Relaxed structures: P21 HfZrO4(001) [ferroelectric hafnia (100)] on Fm-3m Ar(100)

1 cell of HfZrO4(001) on 2 of Ar(100), with [010] along [001]; the film is strained by +2.7% and +2.3% in the plane and −1.6% along its normal. The learned potential PET-MAD placed the film on the substrate, for up to three pairs of terminations. DFT then relaxed up to 6 Å on each side of the interface, with the rest of the substrate held and the rest of the film rigid, and the same atoms of each slab alone.

The interface (14 Ar, 8 Hf, 32 O and 8 Zr atoms), relaxed in r2SCAN+rVV10:
62
Lattice="3.6603 3.6603 0 -3.6603 3.6603 0 0 0 53.76" pbc="T T F"
Ar -0.056 3.652 7.335
Ar 3.604 3.652 7.335
Ar 1.801 1.823 10.075
Ar 1.801 5.484 10.075
Ar 0 0 12.803
Ar 0 3.66 12.803
Ar -1.83 1.83 15.391
Ar 1.83 1.83 15.391
Ar 0 0 17.98
Ar 0 3.66 17.98
Ar -1.814 5.471 20.739
Ar 1.845 5.469 20.739
Ar 0.032 3.6 23.589
Ar 0.045 7.275 23.589
O 1.866 5.313 26.127
O -1.732 5.473 26.32
Zr -0.039 1.706 27.055
Zr 0.065 5.371 27.192
O -3.237 3.597 27.884
O 0.052 3.468 28.107
O 1.955 5.28 28.688
O -1.366 5.482 29.008
Hf -1.745 3.486 29.584
Hf 1.862 3.594 29.894
O 0.171 0.423 30.473
O -0.064 3.657 30.845
O 1.776 5.5 31.197
O 2.014 2.357 31.642
Zr -0.003 1.756 32.185
Zr 0.103 5.311 32.499
O -2.951 3.676 33.042
O 0.188 3.42 33.555
O 2.026 5.241 33.733
O -1.163 5.509 34.231
Hf -1.711 3.473 34.764
Hf 1.826 3.598 35.085
O 0.194 0.484 35.618
O -0.075 3.679 36.115
O 1.762 5.502 36.294
O 2.013 2.358 36.807
Zr -0.004 1.757 37.35
Zr 0.102 5.312 37.664
O -2.952 3.677 38.207
O 0.187 3.421 38.72
O 2.025 5.242 38.898
O -1.163 5.51 39.396
Hf -1.711 3.473 39.929
Hf 1.825 3.599 40.25
O 0.193 0.485 40.783
O -0.053 3.663 41.207
O 1.771 5.472 41.601
O 1.955 2.261 41.932
Zr 0.092 1.774 42.601
Zr 0.055 5.278 42.765
O -3.523 3.584 43.433
O -0.302 3.506 43.733
O 1.467 1.78 44.529
O 1.389 5.291 44.505
Hf -2.38 3.551 45.281
Hf 1.175 3.523 45.453
O 3.139 3.558 46.138
O -0.606 3.525 46.333

The strained slab of P21 HfZrO4(001) [ferroelectric hafnia (100)] alone (8 Hf, 32 O and 8 Zr atoms), relaxed in r2SCAN+rVV10:
48
Lattice="3.6603 3.6603 0 -3.6603 3.6603 0 0 0 33.6" pbc="T T F"
O 1.87 5.304 6.702
O -1.733 5.463 6.893
Zr -0.037 1.698 7.634
Zr 0.065 5.363 7.764
O -3.239 3.587 8.456
O 0.051 3.463 8.68
O 1.955 5.272 9.26
O -1.374 5.474 9.577
Hf -1.746 3.478 10.156
Hf 1.86 3.585 10.466
O 0.17 0.412 11.044
O -0.065 3.648 11.416
O 1.775 5.49 11.768
O 2.012 2.346 12.213
Zr -0.005 1.744 12.756
Zr 0.101 5.299 13.07
O -2.952 3.664 13.613
O 0.187 3.408 14.126
O 2.024 5.229 14.304
O -1.164 5.497 14.802
Hf -1.712 3.461 15.335
Hf 1.824 3.586 15.656
O 0.192 0.473 16.189
O -0.077 3.667 16.686
O 1.761 5.49 16.864
O 2.011 2.346 17.378
Zr -0.006 1.745 17.921
Zr 0.1 5.3 18.235
O -2.953 3.665 18.778
O 0.186 3.409 19.291
O 2.023 5.23 19.469
O -1.165 5.498 19.967
Hf -1.713 3.461 20.5
Hf 1.823 3.587 20.821
O 0.192 0.473 21.354
O -0.055 3.651 21.778
O 1.769 5.46 22.172
O 1.953 2.249 22.503
Zr 0.09 1.762 23.172
Zr 0.053 5.266 23.336
O -3.524 3.573 24.004
O -0.304 3.494 24.304
O 1.465 1.768 25.101
O 1.388 5.279 25.076
Hf -2.381 3.539 25.852
Hf 1.174 3.511 26.024
O 3.138 3.546 26.709
O -0.607 3.513 26.904

The interface (14 Ar, 8 Hf, 32 O and 8 Zr atoms), relaxed in r2SCAN+rVV10:
62
Lattice="3.6603 3.6603 0 -3.6603 3.6603 0 0 0 53.76" pbc="T T F"
Ar -0.056 3.652 7.343
Ar 3.604 3.652 7.343
Ar 1.801 1.823 10.083
Ar 1.801 5.484 10.083
Ar 0 0 12.811
Ar 0 3.66 12.811
Ar -1.83 1.83 15.399
Ar 1.83 1.83 15.399
Ar 0 0 17.988
Ar 0 3.66 17.988
Ar -1.768 1.846 20.802
Ar -1.768 5.505 20.803
Ar -3.487 3.75 23.718
Ar 0.19 3.749 23.669
O -1.599 5.623 26.114
O -1.475 2.045 26.334
Hf 2.107 3.734 27.014
Hf -1.54 3.853 27.189
O 0.359 4.146 27.878
O 0.195 0.218 28.041
O 2.051 2.101 28.655
O -1.45 2.546 29
Zr 0.231 5.801 29.588
Zr 0.341 2.124 29.854
O 0.892 4.059 30.465
O -3.258 3.856 30.84
O -1.383 5.669 31.19
O -0.921 2.271 31.631
Hf 2.191 3.894 32.164
Hf -1.593 4.019 32.485
O 0.436 4.566 33.017
O 0.166 0.44 33.515
O 2.004 2.263 33.693
O -1.406 2.78 34.206
Zr 0.237 5.839 34.749
Zr 0.343 2.073 35.064
O 0.95 4.098 35.607
O -3.231 3.842 36.12
O -1.394 5.663 36.298
O -0.922 2.271 36.796
Hf 2.19 3.895 37.329
Hf -1.594 4.02 37.65
O 0.435 4.567 38.182
O 0.166 0.441 38.68
O 2.003 2.264 38.858
O -1.407 2.781 39.371
Zr 0.237 5.84 39.914
Zr 0.343 2.074 40.229
O 0.949 4.099 40.772
O -3.233 3.86 41.217
O -1.406 5.679 41.563
O -0.993 2.259 41.941
Hf 2.193 3.942 42.522
Hf -1.573 4.006 42.824
O 0.42 4.368 43.418
O 0.224 0.399 43.723
O 2.077 2.17 44.289
O -1.468 2.518 44.534
Zr 0.309 5.833 45.223
Zr 0.312 2.08 45.346
O 0.4 4.034 46.11
O 0.257 0.325 46.286

The strained slab of P21 HfZrO4(001) [ferroelectric hafnia (100)] alone (8 Hf, 32 O and 8 Zr atoms), relaxed in r2SCAN+rVV10:
48
Lattice="3.6603 3.6603 0 -3.6603 3.6603 0 0 0 33.6" pbc="T T F"
O -1.515 5.235 6.7
O -1.483 1.666 6.921
Hf 2.146 3.348 7.583
Hf -1.49 3.468 7.766
O -3.415 3.566 8.543
O 0.407 3.637 8.511
O -1.531 5.508 9.291
O -1.454 2.324 9.611
Zr 0.245 5.862 10.265
Zr 0.401 2.239 10.427
O 0.897 4.103 11.098
O -3.233 3.924 11.428
O -1.367 5.754 11.821
O -0.889 2.349 12.248
Hf 2.224 3.972 12.781
Hf -1.56 4.098 13.102
O 0.468 4.645 13.635
O 0.199 0.518 14.132
O 2.036 2.342 14.31
O -1.374 2.858 14.824
Zr 0.27 5.917 15.367
Zr 0.376 2.151 15.681
O 0.983 4.176 16.224
O -3.199 3.921 16.737
O -1.361 5.742 16.915
O -0.889 2.35 17.413
Hf 2.223 3.973 17.946
Hf -1.561 4.099 18.267
O 0.467 4.646 18.8
O 0.198 0.519 19.297
O 2.036 2.342 19.475
O -1.374 2.859 19.989
Zr 0.269 5.918 20.532
Zr 0.375 2.152 20.846
O 0.982 4.177 21.389
O -3.201 3.939 21.834
O -1.373 5.758 22.18
O -0.96 2.337 22.558
Hf 2.226 4.02 23.139
Hf -1.541 4.084 23.441
O 0.452 4.446 24.035
O 0.257 0.477 24.34
O 2.11 2.248 24.906
O -1.435 2.596 25.151
Zr 0.342 5.911 25.84
Zr 0.345 2.158 25.963
O 0.432 4.113 26.727
O 0.289 0.403 26.903
